Relaxed structures from a DFT study of B on Si's site at the 30° Shockley partial in Si (Fd-3m)

They can include metastable forms and reference structures, such as a clean host or a free molecule. Learned potentials proposed many of the starting structures, and made any amorphous part.

The defect in the dipole's cell (BSi575, charge +1), relaxed in r2SCAN:
576
Lattice="20.5541 -18.8822 0.9265 19.5229 18.8822 -0.7957 0 0 15.3992" pbc="T T T"
Si 11.99 9.034 -0.321
Si 27.571 9.818 -0.265
Si 16.498 5.892 -0.152
Si 25.389 6.665 -0.178
Si 25.364 9.016 -0.187
Si 14.227 9.82 -0.207
Si 14.248 12.192 -0.189
Si 16.551 3.534 -0.084
Si 23.235 3.527 -0.074
Si 23.176 5.882 -0.127
Si 18.725 6.668 -0.125
Si 18.704 9.028 -0.141
Si 20.929 9.806 -0.138
Si 20.936 12.165 -0.108
Si 23.156 12.948 -0.136
Si 16.492 12.959 -0.122
Si 23.191 15.307 -0.066
Si 21.024 2.742 -0.047
Si 16.548 15.32 -0.046
Si 18.79 16.109 -0.022
Si 12.378 -0.41 0.142
Si 18.92 -0.396 0.083
Si 14.552 0.39 0.07
Si 21.127 0.386 0.062
Si 25.776 -2.737 0.245
Si 12.423 -2.779 0.267
Si 28.095 -6.649 0.399
Si 10.289 -6.037 0.437
Si 10.283 -3.727 0.436
Si 30.332 -3.425 0.424
Si 30.326 -5.82 0.497
Si 8.049 -6.731 0.554
Si 5.875 -2.774 0.669
Si 32.599 -2.708 0.831
Si 5.948 -0.392 0.846
Si 3.781 0.412 0.941
Si 39.526 -0.404 1.062
Si 37.325 0.397 1.112
Si 4.061 2.766 1.165
Si 6.329 3.533 1.242
Si 32.819 -0.37 1.289
Si 6.377 5.899 1.32
Si 33.11 3.6 1.436
Si 33.133 5.939 1.486
Si 8.625 6.653 1.518
Si 30.9 2.861 1.638
Si 28.718 6.686 1.592
Si 28.695 9.031 1.624
Si 10.874 9.848 1.577
Si 9.183 -0.624 1.717
Si 10.948 2.696 1.681
Si 13.134 5.883 1.679
Si 26.515 5.885 1.732
Si 15.351 9.039 1.733
Si 24.255 9.796 1.747
Si 24.364 2.742 1.847
Si 13.173 3.519 1.762
Si 26.567 3.532 1.775
Si 19.844 5.883 1.809
Si 15.364 6.674 1.757
Si 22.063 6.662 1.799
Si 22.038 9.017 1.785
Si 17.585 9.813 1.78
Si 24.253 12.147 1.772
Si 17.599 12.176 1.808
Si 19.83 12.956 1.823
Si 28.835 -0.374 1.917
Si 24.514 0.388 1.919
Si 17.682 2.747 1.863
Si 19.902 3.526 1.868
Si 19.879 15.315 1.9
Si 22.105 16.108 1.879
Si 15.599 -0.399 2.043
Si 22.298 -0.396 1.969
Si 11.244 0.369 2.039
Si 17.807 0.392 2.006
Si 17.953 -16.118 2.101
Si 20.18 -15.321 2.079
Si 20.187 -3.531 2.113
Si 15.727 -2.755 2.13
Si 22.407 -2.751 2.115
Si 20.238 -12.962 2.156
Si 15.82 -12.162 2.21
Si 22.468 -12.178 2.17
Si 15.824 -9.812 2.235
Si 22.489 -9.816 2.2
Si 18.04 -9.027 2.197
Si 24.722 -9.037 2.245
Si 18.02 -6.672 2.182
Si 24.715 -6.673 2.222
Si 13.572 -5.909 2.245
Si 20.239 -5.888 2.171
Si 13.527 -3.554 2.194
Si 26.912 -3.521 2.213
Si 11.39 -9.074 2.349
Si 26.946 -5.885 2.298
Si 9.169 -2.884 2.328
Si 29.135 -2.697 2.29
Si 30.893 0.609 2.275
Si 29.2 -9.846 2.4
Si 11.376 -6.734 2.372
Si 31.447 -6.651 2.457
Si 6.943 -5.961 2.498
Si 6.96 -3.62 2.545
Si 33.695 -5.899 2.66
Si 33.739 -3.534 2.741
Si 7.251 0.368 2.696
Si 36.005 -2.771 2.816
Si 2.702 -0.404 2.856
Si 0.505 0.4 2.912
Si 36.279 -0.418 3.045
Si 34.113 0.381 3.149
Si 7.475 2.708 3.151
Si 34.193 2.761 3.318
Si 32.03 6.709 3.43
Si 9.746 3.436 3.536
Si 29.8 3.706 3.54
Si 9.751 5.828 3.477
Si 29.791 6.013 3.545
Si 11.989 9.035 3.53
Si 11.986 6.653 3.578
Si 14.227 9.82 3.649
Si 27.591 9.793 3.58
Si 14.317 2.738 3.729
Si 27.659 2.763 3.711
Si 16.492 5.889 3.699
Si 23.189 5.879 3.72
Si 18.72 6.667 3.725
Si 25.403 6.666 3.666
Si 18.703 9.027 3.707
Si 25.372 9.018 3.66
Si 20.928 9.808 3.711
Si 14.245 12.191 3.676
Si 20.941 12.168 3.738
Si 16.488 12.958 3.738
Si 23.164 12.951 3.711
Si 27.709 0.396 3.826
Si 21.035 2.742 3.8
Si 16.544 3.529 3.767
Si 23.247 3.523 3.772
Si 16.539 15.32 3.822
Si 23.211 15.31 3.777
Si 18.779 16.108 3.838
Si 18.969 -0.393 3.918
Si 25.535 -0.398 3.908
Si 21.18 0.388 3.895
Si 21.268 -16.115 4.001
Si 16.876 -15.317 4.049
Si 23.511 -15.321 4.021
Si 19.063 -2.749 4.028
Si 12.226 -0.428 4.048
Si 14.441 0.387 3.951
Si 16.917 -12.96 4.119
Si 23.575 -12.961 4.099
Si 19.136 -12.173 4.09
Si 19.148 -9.814 4.119
Si 21.372 -9.032 4.122
Si 21.355 -6.674 4.105
Si 16.907 -5.893 4.108
Si 23.582 -5.896 4.132
Si 16.853 -3.538 4.054
Si 23.533 -3.538 4.064
Si 12.415 -2.775 4.124
Si 25.754 -2.745 4.102
Si 25.817 -12.185 4.162
Si 12.51 -9.84 4.249
Si 25.845 -9.817 4.184
Si 14.715 -9.033 4.169
Si 14.695 -6.682 4.159
Si 28.094 -6.656 4.25
Si 28.085 -9.036 4.299
Si 10.246 -5.919 4.292
Si 30.331 -5.836 4.347
Si 10.224 -3.557 4.299
Si 30.342 -3.449 4.282
Si 8.049 -6.738 4.404
Si 5.915 -2.793 4.51
Si 6.124 -0.429 4.633
Si 32.624 -2.731 4.663
Si 3.913 0.393 4.744
Si 30.934 0.606 4.724
Si 39.476 -0.405 4.962
Si 37.277 0.396 5.038
Si 4.08 2.756 5.004
Si 32.982 -0.405 5.053
Si 6.343 3.522 5.076
Si 6.384 5.891 5.161
Si 33.131 3.605 5.263
Si 33.14 5.943 5.334
Si 30.93 2.855 5.382
Si 8.63 6.649 5.364
Si 10.873 9.847 5.429
Si 10.92 2.682 5.545
Si 13.124 5.872 5.532
Si 28.708 6.704 5.516
Si 28.693 9.044 5.508
Si 13.157 3.503 5.616
Si 26.555 3.54 5.639
Si 26.506 5.893 5.594
Si 15.358 6.665 5.609
Si 22.066 6.661 5.642
Si 15.35 9.031 5.585
Si 22.038 9.016 5.631
Si 17.585 9.807 5.63
Si 24.255 9.794 5.594
Si 24.249 12.144 5.625
Si 28.988 -0.36 5.692
Si 17.687 2.748 5.708
Si 24.355 2.742 5.711
Si 19.905 3.527 5.713
Si 19.847 5.883 5.655
Si 17.604 12.169 5.658
Si 19.835 12.953 5.671
Si 19.889 15.313 5.745
Si 22.117 16.108 5.72
Si 15.637 -0.399 5.847
Si 17.837 0.393 5.824
Si 24.464 0.388 5.838
Si 20.174 -15.32 5.938
Si 22.263 -0.399 5.857
Si 17.946 -16.117 5.966
Si 20.235 -12.96 6.011
Si 22.465 -12.173 6.024
Si 18.041 -9.027 6.049
Si 18.018 -6.672 6.037
Si 20.236 -5.89 6.025
Si 13.535 -3.557 6.042
Si 20.182 -3.534 5.966
Si 15.734 -2.754 5.971
Si 22.4 -2.754 5.972
Si 11.089 0.35 5.988
Si 15.826 -12.159 6.057
Si 15.825 -9.809 6.086
Si 22.489 -9.812 6.051
Si 24.723 -9.032 6.097
Si 24.719 -6.668 6.072
Si 13.578 -5.911 6.088
Si 26.953 -5.877 6.147
Si 26.922 -3.51 6.063
Si 29.157 -2.69 6.134
Si 11.391 -9.073 6.178
Si 11.38 -6.735 6.174
Si 29.2 -9.85 6.251
Si 31.441 -6.652 6.316
Si 9.143 -2.874 6.304
Si 6.938 -5.966 6.35
Si 6.942 -3.626 6.422
Si 33.684 -5.89 6.522
Si 33.717 -3.519 6.616
Si 7.087 0.396 6.648
Si 35.98 -2.76 6.679
Si 2.768 -0.404 6.657
Si 0.57 0.4 6.729
Si 9.139 -0.621 6.957
Si 36.121 -0.396 6.953
Si 7.445 2.726 7.021
Si 33.901 0.417 7.092
Si 34.148 2.778 7.185
Si 9.743 5.833 7.331
Si 32.033 6.708 7.282
Si 9.73 3.444 7.393
Si 29.871 3.512 7.409
Si 29.84 5.879 7.4
Si 11.982 6.652 7.428
Si 11.99 9.033 7.38
Si 27.573 9.815 7.437
Si 16.498 5.892 7.547
Si 25.389 6.668 7.522
Si 25.364 9.017 7.512
Si 14.227 9.818 7.498
Si 14.249 12.19 7.524
Si 14.331 2.738 7.574
Si 27.67 2.76 7.56
Si 16.552 3.533 7.614
Si 23.234 3.527 7.627
Si 23.176 5.882 7.572
Si 18.726 6.667 7.574
Si 18.705 9.027 7.558
Si 20.93 9.805 7.561
Si 20.937 12.165 7.591
Si 23.157 12.948 7.563
Si 16.492 12.957 7.581
Si 23.191 15.306 7.632
Si 25.664 -0.393 7.739
Si 27.885 0.418 7.651
Si 21.024 2.742 7.652
Si 16.549 15.319 7.663
Si 18.791 16.108 7.681
Si 21.285 -16.115 7.845
Si 12.379 -0.41 7.841
Si 18.923 -0.395 7.783
Si 14.553 0.39 7.768
Si 21.132 0.386 7.763
Si 16.851 -15.323 7.907
Si 23.525 -15.323 7.862
Si 23.581 -12.962 7.944
Si 19.13 -12.176 7.943
Si 16.844 -3.536 7.907
Si 23.54 -3.532 7.914
Si 19.055 -2.75 7.881
Si 16.908 -12.963 7.974
Si 25.823 -12.191 8.007
Si 19.148 -9.816 7.97
Si 25.846 -9.821 8.032
Si 14.709 -9.037 8.021
Si 21.372 -9.032 7.973
Si 14.685 -6.685 8.012
Si 21.36 -6.672 7.955
Si 16.896 -5.892 7.961
Si 23.587 -5.891 7.982
Si 12.423 -2.779 7.966
Si 25.768 -2.745 7.954
Si 12.495 -9.826 8.1
Si 28.084 -9.037 8.149
Si 28.089 -6.656 8.103
Si 10.289 -6.037 8.136
Si 10.283 -3.727 8.135
Si 30.325 -3.438 8.148
Si 30.322 -5.829 8.203
Si 8.05 -6.733 8.254
Si 5.876 -2.775 8.367
Si 32.587 -2.691 8.54
Si 5.949 -0.393 8.544
Si 3.783 0.411 8.64
Si 39.53 -0.406 8.774
Si 37.332 0.395 8.841
Si 4.062 2.765 8.865
Si 6.33 3.533 8.942
Si 32.761 -0.353 9.048
Si 6.376 5.898 9.02
Si 33.105 3.596 9.152
Si 33.132 5.935 9.192
Si 8.625 6.652 9.219
Si 28.713 6.697 9.32
Si 28.693 9.039 9.335
Si 10.875 9.846 9.277
Si 9.184 -0.624 9.415
Si 10.948 2.696 9.38
Si 30.909 2.818 9.392
Si 13.134 5.883 9.379
Si 26.509 5.892 9.436
Si 15.353 9.036 9.435
Si 24.255 9.797 9.447
Si 13.173 3.518 9.462
Si 26.557 3.541 9.488
Si 19.843 5.883 9.508
Si 15.365 6.671 9.457
Si 22.063 6.662 9.498
Si 22.038 9.017 9.484
Si 17.586 9.812 9.479
Si 24.253 12.148 9.471
Si 17.601 12.174 9.509
Si 19.832 12.954 9.523
Si 24.502 0.389 9.646
Si 17.681 2.746 9.563
Si 24.358 2.743 9.552
Si 19.901 3.526 9.567
Si 19.882 15.313 9.6
Si 22.108 16.107 9.579
Si 15.599 -0.398 9.742
Si 22.291 -0.397 9.679
Si 28.864 -0.363 9.671
Si 11.244 0.369 9.738
Si 17.807 0.392 9.704
Si 17.959 -16.118 9.806
Si 20.183 -15.321 9.78
Si 20.186 -3.532 9.814
Si 15.728 -2.754 9.83
Si 22.405 -2.751 9.82
Si 20.239 -12.962 9.858
Si 15.819 -12.164 9.913
Si 22.468 -12.178 9.871
Si 15.824 -9.813 9.936
Si 22.489 -9.817 9.901
Si 18.04 -9.028 9.898
Si 24.721 -9.037 9.946
Si 18.02 -6.672 9.883
Si 24.713 -6.675 9.923
Si 13.572 -5.908 9.946
Si 20.238 -5.889 9.873
Si 13.528 -3.553 9.894
Si 26.91 -3.523 9.92
Si 26.943 -5.886 10.001
Si 9.169 -2.883 10.026
Si 29.129 -2.696 10.006
Si 29.2 -9.847 10.102
Si 11.39 -9.071 10.053
Si 11.376 -6.731 10.072
Si 31.447 -6.654 10.161
Si 6.943 -5.96 10.197
Si 6.96 -3.62 10.244
Si 30.885 0.612 10.241
Si 33.689 -5.883 10.365
Si 7.253 0.367 10.395
Si 33.722 -3.511 10.456
Si 35.997 -2.77 10.518
Si 2.71 -0.405 10.557
Si 0.515 0.4 10.615
Si 36.252 -0.418 10.762
Si 34.079 0.376 10.892
Si 7.475 2.708 10.85
Si 34.201 2.755 11.025
Si 32.028 6.709 11.133
Si 9.746 3.436 11.236
Si 9.751 5.828 11.177
Si 11.99 9.034 11.23
Si 29.815 3.687 11.276
Si 29.796 5.997 11.26
Si 11.986 6.652 11.277
Si 14.226 9.821 11.348
Si 27.587 9.802 11.285
Si 14.317 2.738 11.428
Si 27.663 2.765 11.408
Si 16.492 5.888 11.398
Si 23.186 5.881 11.421
Si 18.72 6.666 11.425
Si 25.399 6.67 11.37
Si 18.703 9.026 11.407
Si 25.37 9.021 11.362
Si 20.929 9.807 11.411
Si 14.244 12.193 11.372
Si 20.942 12.167 11.438
Si 16.488 12.958 11.436
Si 23.165 12.95 11.411
Si 21.032 2.743 11.501
Si 16.544 3.527 11.467
Si 23.243 3.525 11.476
Si 16.539 15.32 11.518
Si 23.213 15.31 11.477
Si 18.779 16.107 11.536
Si 18.963 -0.393 11.62
Si 25.551 -0.393 11.623
Si 14.44 0.387 11.65
Si 21.172 0.388 11.6
Si 27.725 0.404 11.559
Si 21.272 -16.115 11.702
Si 16.878 -15.317 11.749
Si 23.513 -15.321 11.722
Si 19.062 -2.749 11.729
Si 12.225 -0.428 11.748
Si 16.918 -12.962 11.821
Si 23.576 -12.96 11.8
Si 19.136 -12.172 11.791
Si 19.149 -9.814 11.82
Si 21.372 -9.031 11.822
Si 21.357 -6.672 11.807
Si 16.906 -5.893 11.809
Si 23.583 -5.893 11.834
Si 16.852 -3.538 11.754
Si 23.537 -3.535 11.767
Si 12.415 -2.775 11.824
Si 25.758 -2.739 11.809
Si 25.817 -12.184 11.863
Si 25.845 -9.816 11.884
Si 14.714 -9.034 11.87
Si 14.695 -6.683 11.859
Si 12.51 -9.841 11.95
Si 28.084 -9.036 12
Si 28.094 -6.657 11.951
Si 10.246 -5.917 11.993
Si 30.328 -5.838 12.047
Si 10.224 -3.555 11.999
Si 30.346 -3.456 11.985
Si 8.047 -6.732 12.106
Si 5.916 -2.792 12.21
Si 6.129 -0.429 12.333
Si 32.594 -2.658 12.358
Si 3.918 0.393 12.444
B 30.929 0.625 12.424
Si 39.481 -0.407 12.66
Si 32.72 -0.278 12.717
Si 37.284 0.397 12.732
Si 4.081 2.757 12.704
Si 6.344 3.522 12.776
Si 6.385 5.891 12.861
Si 30.939 2.606 13.005
Si 33.084 3.564 12.951
Si 33.123 5.909 13.03
Si 8.63 6.65 13.064
Si 10.874 9.848 13.128
Si 10.92 2.682 13.245
Si 13.124 5.872 13.232
Si 28.707 6.709 13.213
Si 28.691 9.047 13.208
Si 29.216 -0.247 13.293
Si 13.157 3.503 13.316
Si 26.558 3.538 13.338
Si 26.506 5.891 13.293
Si 15.358 6.664 13.307
Si 22.064 6.662 13.344
Si 15.351 9.03 13.282
Si 22.037 9.017 13.332
Si 17.585 9.807 13.329
Si 24.254 9.795 13.296
Si 24.249 12.145 13.326
Si 17.686 2.748 13.409
Si 24.356 2.744 13.41
Si 19.904 3.527 13.414
Si 19.845 5.884 13.355
Si 17.605 12.169 13.355
Si 19.835 12.953 13.37
Si 19.89 15.312 13.443
Si 22.118 16.108 13.419
Si 15.634 -0.399 13.548
Si 17.833 0.393 13.525
Si 24.458 0.389 13.536
Si 20.176 -15.317 13.638
Si 22.258 -0.4 13.558
Si 17.95 -16.117 13.665
Si 20.238 -12.958 13.711
Si 22.468 -12.169 13.724
Si 18.035 -9.033 13.748
Si 18.015 -6.677 13.737
Si 20.233 -5.893 13.725
Si 13.534 -3.556 13.742
Si 20.18 -3.535 13.667
Si 15.733 -2.754 13.671
Si 22.398 -2.754 13.672
Si 11.089 0.35 13.688
Si 15.81 -12.177 13.755
Si 15.818 -9.822 13.785
Si 22.495 -9.806 13.751
Si 24.729 -9.021 13.797
Si 24.732 -6.652 13.772
Si 13.577 -5.911 13.788
Si 26.969 -5.849 13.844
Si 26.958 -3.471 13.759
Si 29.194 -2.606 13.813
Si 29.202 -9.849 13.95
Si 11.39 -9.072 13.878
Si 11.379 -6.734 13.874
Si 31.443 -6.651 14.012
Si 9.143 -2.873 14.005
Si 6.937 -5.962 14.052
Si 6.942 -3.624 14.123
Si 33.681 -5.874 14.21
Si 33.711 -3.498 14.286
Si 7.087 0.396 14.349
Si 35.976 -2.757 14.37
Si 2.772 -0.404 14.355
Si 0.576 0.4 14.424
Si 36.098 -0.391 14.621
Si 9.139 -0.62 14.659
Si 33.87 0.42 14.707
Si 7.446 2.726 14.721
Si 34.142 2.773 14.867
Si 29.897 3.469 15.009
Si 9.744 5.833 15.031
Si 32.03 6.701 14.971
Si 9.73 3.445 15.093
Si 29.848 5.845 15.069
Si 11.982 6.653 15.128
Si 27.688 2.749 15.248
Si 27.936 0.406 15.252
Si 14.33 2.739 15.275
Si 25.697 -0.387 15.409
Si 21.286 -16.114 15.544
Si 16.844 -15.323 15.601
Si 23.526 -15.322 15.561
Si 23.583 -12.961 15.643
Si 19.128 -12.176 15.641
Si 16.843 -3.537 15.606
Si 23.547 -3.528 15.61
Si 19.053 -2.751 15.58
Si 16.906 -12.965 15.669
Si 25.825 -12.188 15.706
Si 19.148 -9.816 15.669
Si 25.849 -9.818 15.73
Si 14.707 -9.04 15.718
Si 21.373 -9.03 15.672
Si 14.684 -6.688 15.711
Si 21.363 -6.67 15.654
Si 16.895 -5.894 15.66
Si 23.59 -5.887 15.68
Si 12.494 -9.832 15.797
Si 28.086 -9.032 15.846
